Relaxed point defects in BeTe (F-43m)

Each is one defect in a periodic cell, named by the atoms that it adds and removes. Nearby atoms may have rearranged, and its site needn't be the most stable one. Unless it was free, the lattice is the bulk crystal's, which may come from another functional.

Sb in place of one Te atom (Be64SbTe63, charge -1), relaxed in r2SCAN+rVV10:
128
Lattice="-11.2748 0 11.2748 0 11.2748 11.2748 -11.2748 11.2748 0" pbc="T T T"
Be -11.278 8.472 2.822
Be -14.076 11.27 2.822
Te -4.228 4.227 4.226
Te -7.049 7.047 4.226
Te -9.856 9.861 4.231
Te -12.689 12.692 4.233
Be -11.278 5.639 5.64
Be -5.641 5.633 5.634
Be -8.471 8.458 5.634
Be -16.91 11.269 5.64
Be -11.278 11.269 5.619
Be -14.09 14.078 5.634
Te -7.049 4.227 7.047
Te -9.866 7.046 7.048
Te -4.228 7.048 7.046
Te -12.685 9.865 7.046
Te -7.049 9.867 7.046
Te -15.503 12.683 7.047
Te -9.866 12.684 7.036
Te -12.682 15.501 7.046
Be -8.461 11.277 8.45
Be -11.271 14.087 8.45
Be -11.279 2.821 8.473
Be -14.093 5.635 8.457
Be -8.472 5.631 8.461
Be -16.911 8.453 8.456
Be -11.279 8.452 8.453
Be -5.641 8.458 8.46
Be -19.728 11.269 8.473
Be -14.096 11.269 8.454
Be -16.915 14.078 8.459
Be -14.09 16.908 8.458
Te -9.858 4.23 9.863
Te -12.685 7.048 9.865
Te -7.049 7.046 9.867
Te -15.504 9.866 9.865
Te -9.865 9.864 9.864
Te -4.227 9.868 9.867
Te -18.317 12.692 9.86
Te -12.685 12.685 9.865
Te -7.047 12.683 9.864
Te -15.502 15.501 9.866
Te -9.867 15.503 9.865
Te -12.682 18.322 9.867
Be -14.076 2.82 11.271
Be -16.91 5.638 11.271
Be -11.278 5.619 11.271
Be -8.46 8.449 11.279
Be -19.727 8.472 11.271
Be -14.097 8.452 11.271
Be -22.515 11.305 11.311
Be -16.931 11.27 11.272
Be -11.276 11.271 11.273
Be -5.631 11.277 11.279
Be -19.763 14.057 11.309
Be -14.1 14.087 11.279
Be -8.454 14.093 11.273
Be -16.916 16.906 11.289
Be -11.27 16.917 11.279
Be -14.09 19.733 11.289
Te -12.686 4.231 12.691
Te -15.502 7.046 12.684
Te -9.866 7.037 12.683
Te -18.318 9.861 12.693
Te -12.685 9.864 12.684
Te -7.046 9.865 12.683
Sb -21.141 12.685 12.683
Te -15.513 12.683 12.685
Te -9.866 12.684 12.684
Te -4.218 12.684 12.683
Te -18.318 15.507 12.677
Te -12.685 15.503 12.682
Te -7.046 15.503 12.685
Te -15.504 18.321 12.684
Te -9.865 18.331 12.684
Te -12.689 21.136 12.676
Be -14.089 5.631 14.078
Be -11.27 8.448 14.089
Be -16.916 8.458 14.078
Be -19.766 11.307 14.057
Be -14.099 11.277 14.089
Be -8.454 11.271 14.095
Be -22.516 14.057 14.061
Be -16.93 14.095 14.097
Be -11.276 14.093 14.095
Be -5.631 14.087 14.089
Be -19.728 16.894 14.097
Be -14.096 16.913 14.097
Be -8.46 16.917 14.089
Be -16.909 19.727 14.098
Te -12.682 7.046 15.5
Te -15.504 9.868 15.501
Te -9.866 9.864 15.503
Te -18.319 12.675 15.505
Te -12.685 12.682 15.503
Te -7.046 12.685 15.503
Te -21.148 15.506 15.506
Te -15.502 15.504 15.503
Te -9.864 15.503 15.503
Te -18.32 18.322 15.503
Te -12.685 18.321 15.503
Te -15.503 21.14 15.504
Be -14.09 8.458 16.908
Be -16.917 11.289 16.908
Be -11.27 11.277 16.919
Be -19.727 14.095 16.894
Be -14.097 14.095 16.915
Be -8.46 14.087 16.919
Be -22.534 16.907 16.908
Be -16.912 16.91 16.912
Be -19.727 19.726 16.915
Be -14.094 19.728 16.913
Te -12.683 9.868 18.322
Te -15.503 12.684 18.321
Te -9.866 12.685 18.331
Te -18.321 15.504 18.322
Te -12.686 15.504 18.319
Te -21.14 18.321 18.321
Te -15.503 18.32 18.321
Te -18.32 21.139 18.322
Be -14.088 11.29 19.736
Be -16.909 14.094 19.728
Be -19.727 16.913 19.729
Be -22.535 19.733 19.735
Te -12.685 12.676 21.138
Te -15.504 15.504 21.139
Te -18.321 18.321 21.14
Te -21.149 21.136 21.136

Sb in place of one Te atom (Be64SbTe63, atomic moments summing to 0.6 μB), relaxed in r2SCAN+rVV10:
128
Lattice="-11.2748 0 11.2748 0 11.2748 11.2748 -11.2748 11.2748 0" pbc="T T T"
Be -5.638 5.637 0
Be -11.275 8.464 2.82
Be -5.636 8.454 2.818
Te -4.226 4.223 4.226
Te -7.051 7.043 4.225
Te -9.856 9.854 4.232
Te -12.654 12.677 4.199
Be -2.806 2.825 5.626
Be -11.275 5.638 5.637
Be -5.64 5.638 5.635
Be -14.094 8.455 5.64
Be -8.46 8.455 5.639
Be -2.82 8.462 5.64
Be -11.261 11.27 5.627
Te -7.05 4.224 7.048
Te -9.865 7.044 7.049
Te -4.228 7.038 7.047
Te -12.683 9.869 7.042
Te -7.047 9.865 7.047
Te -15.502 12.68 7.047
Te -9.863 12.682 7.044
Te -12.682 15.499 7.044
Be -5.649 2.826 8.468
Be -14.091 5.633 8.459
Be -8.461 5.642 8.456
Be -16.909 8.455 8.456
Be -11.275 8.457 8.453
Be -5.635 8.461 8.455
Be -14.093 11.27 8.458
Be -8.456 11.273 8.456
Be -11.272 14.087 8.455
Be -14.09 16.913 8.459
Be -8.455 16.912 8.458
Be -11.272 19.728 8.455
Te -9.871 4.232 9.863
Te -7.044 7.043 9.864
Te -12.685 7.052 9.865
Te -15.509 9.87 9.868
Te -9.866 9.862 9.866
Te -4.228 9.866 9.866
Te -18.351 12.679 9.893
Te -12.686 12.681 9.864
Te -7.045 12.682 9.865
Te -15.504 15.499 9.868
Te -9.866 15.499 9.863
Te -12.681 18.316 9.87
Be -8.489 2.865 11.308
Be -11.279 5.643 11.27
Be -5.637 5.642 11.28
Be -19.731 8.465 11.274
Be -14.097 8.458 11.274
Be -8.455 8.455 11.274
Be -22.534 11.288 11.287
Be -16.925 11.272 11.29
Be -11.274 11.273 11.275
Be -5.636 11.274 11.276
Be -14.095 14.087 11.278
Be -8.454 14.091 11.274
Be -11.27 16.909 11.28
Be -14.093 19.73 11.278
Te -12.686 4.232 12.676
Te -15.501 7.044 12.684
Te -9.866 7.046 12.682
Te -18.317 9.852 12.694
Te -12.683 9.862 12.683
Te -7.047 9.862 12.685
Sb -21.14 12.631 12.684
Te -15.505 12.682 12.687
Te -9.865 12.683 12.685
Te -4.223 12.684 12.68
Te -18.321 15.508 12.693
Te -12.686 15.499 12.684
Te -7.044 15.498 12.685
Te -15.504 18.319 12.684
Te -9.865 18.326 12.685
Te -12.689 21.13 12.676
Be -11.242 2.867 14.065
Be -14.094 5.642 14.09
Be -8.451 5.648 14.098
Be -11.275 8.454 14.094
Be -19.745 11.289 14.083
Be -14.093 11.273 14.093
Be -8.455 11.273 14.094
Be -2.809 11.27 14.081
Be -16.918 14.087 14.102
Be -11.276 14.091 14.095
Be -5.634 14.086 14.09
Be -14.093 16.911 14.095
Be -8.46 16.909 14.09
Be -16.908 19.731 14.094
Te -12.686 7.044 15.506
Te -15.502 9.866 15.503
Te -9.865 9.862 15.502
Te -18.318 12.676 15.507
Te -12.685 12.682 15.504
Te -7.045 12.682 15.505
Te -21.13 15.508 15.505
Te -15.501 15.502 15.502
Te -9.864 15.498 15.505
Te -18.319 18.326 15.506
Te -12.687 18.322 15.505
Te -15.498 21.142 15.503
Be -11.269 5.642 16.913
Be -16.914 11.285 16.912
Be -11.273 11.274 16.913
Be -19.721 14.087 16.909
Be -14.096 14.092 16.915
Be -8.46 14.086 16.915
Be -16.912 16.908 16.912
Be -19.73 19.732 16.916
Be -16.912 22.546 16.912
Te -12.683 9.867 18.321
Te -15.503 12.68 18.321
Te -9.87 12.684 18.327
Te -18.322 15.503 18.324
Te -12.684 15.503 18.318
Te -21.14 18.319 18.32
Te -15.502 18.315 18.322
Te -18.321 21.142 18.326
Be -14.092 11.285 19.732
Be -16.909 14.092 19.729
Be -11.285 14.089 19.738
Be -19.743 22.545 19.741
Te -12.686 12.673 21.137
Te -15.506 15.503 21.141
Te -18.319 18.323 21.138
Te -21.15 21.128 21.133
Be -14.086 14.088 22.539

Sb in place of one Te atom (Be64SbTe63, charge +1, atomic moments summing to 1.3 μB), relaxed in r2SCAN+rVV10:
128
Lattice="-11.2748 0 11.2748 0 11.2748 11.2748 -11.2748 11.2748 0" pbc="T T T"
Be -5.639 5.639 0.003
Be -8.458 8.463 0.012
Be -0.036 2.818 2.83
Be -8.453 5.632 2.822
Be -2.825 5.641 2.823
Be -11.263 8.462 2.816
Be -5.634 8.458 2.825
Te -4.226 4.225 4.229
Te -7.047 7.047 4.228
Te -9.861 9.869 4.23
Te -12.687 12.671 4.232
Be -2.827 2.827 5.644
Be -11.272 5.639 5.636
Be -5.639 5.64 5.636
Be -0.009 5.636 5.639
Be -14.093 8.455 5.638
Be -8.451 8.457 5.642
Be -2.821 8.456 5.639
Be -11.267 11.273 5.645
Be -8.45 14.083 5.648
Be -5.622 11.272 5.653
Te -7.046 4.225 7.049
Te -9.865 7.044 7.047
Te -4.226 7.04 7.048
Te -12.684 9.861 7.047
Te -7.044 9.862 7.048
Te -15.502 12.671 7.047
Te -12.684 15.497 7.046
Te -9.863 12.68 7.054
Be -5.631 2.827 8.448
Be -2.831 11.276 8.443
Be -14.091 5.634 8.459
Be -8.453 5.64 8.45
Be -2.819 5.64 8.456
Be -16.912 8.455 8.457
Be -11.272 8.453 8.458
Be -5.636 8.455 8.453
Be -0.009 8.46 8.453
Be -14.088 11.273 8.462
Be -8.452 11.27 8.463
Be -11.273 14.09 8.462
Be -5.637 14.089 8.457
Be -8.457 16.912 8.461
Te -9.875 4.218 9.865
Te -12.682 7.043 9.867
Te -7.047 7.04 9.866
Te -15.502 9.861 9.866
Te -9.867 9.859 9.867
Te -4.227 9.865 9.864
Te -18.319 12.67 9.863
Te -12.682 12.679 9.867
Te -7.046 12.682 9.866
Te -15.503 15.497 9.866
Te -9.863 15.5 9.865
Te -12.681 18.322 9.868
Be -8.447 2.816 11.234
Be -11.273 5.641 11.278
Be -5.638 5.634 11.265
Be -14.092 8.454 11.278
Be -8.455 8.458 11.275
Be -2.82 8.461 11.264
Be -16.905 11.273 11.283
Be -11.272 11.273 11.278
Be -5.643 11.272 11.273
Be -14.088 14.09 11.277
Be -8.455 14.092 11.276
Be -2.834 14.092 11.272
Be -11.273 16.907 11.276
Te -12.683 4.218 12.675
Te -15.503 7.044 12.684
Te -9.865 7.045 12.685
Te -18.319 9.869 12.688
Te -12.683 9.86 12.682
Te -7.047 9.861 12.686
Sb -21.123 12.658 12.705
Te -15.496 12.679 12.686
Te -9.865 12.682 12.685
Te -4.235 12.682 12.683
Te -18.333 15.476 12.695
Te -12.685 15.5 12.686
Te -7.044 15.499 12.683
Te -15.503 18.318 12.687
Te -9.864 18.312 12.685
Te -12.673 21.157 12.689
Be -8.46 5.636 14.089
Be -11.275 8.458 14.095
Be -5.64 8.455 14.092
Be -19.709 11.315 14.117
Be -14.087 11.27 14.097
Be -8.458 11.274 14.092
Be -2.83 11.277 14.09
Be -16.902 14.082 14.101
Be -11.273 14.092 14.094
Be -5.642 14.092 14.095
Be -14.089 16.911 14.093
Te -12.684 7.04 15.503
Te -15.501 9.862 15.505
Te -9.863 9.861 15.503
Te -18.294 12.68 15.531
Te -12.683 12.682 15.503
Te -7.048 12.68 15.502
Te -21.131 15.481 15.494
Te -15.499 15.502 15.504
Te -9.867 15.499 15.505
Te -18.323 18.316 15.502
Te -12.682 18.322 15.502
Te -15.503 21.135 15.503
Be -8.458 8.455 16.909
Be -11.276 11.272 16.906
Be -5.642 11.274 16.908
Be -14.093 14.089 16.913
Be -8.455 14.092 16.907
Be -16.913 16.909 16.911
Te -12.685 9.865 18.323
Te -15.502 12.68 18.322
Te -9.866 12.681 18.315
Te -18.321 15.502 18.325
Te -12.686 15.503 18.315
Te -21.138 18.318 18.322
Te -15.502 18.315 18.322
Te -18.321 21.135 18.321
Be -8.459 11.276 19.719
Be -11.278 14.092 19.714
Te -12.706 12.693 21.118
Te -15.508 15.503 21.139
Te -18.323 18.322 21.142
Te -21.136 21.155 21.149
Be -11.307 11.324 22.512
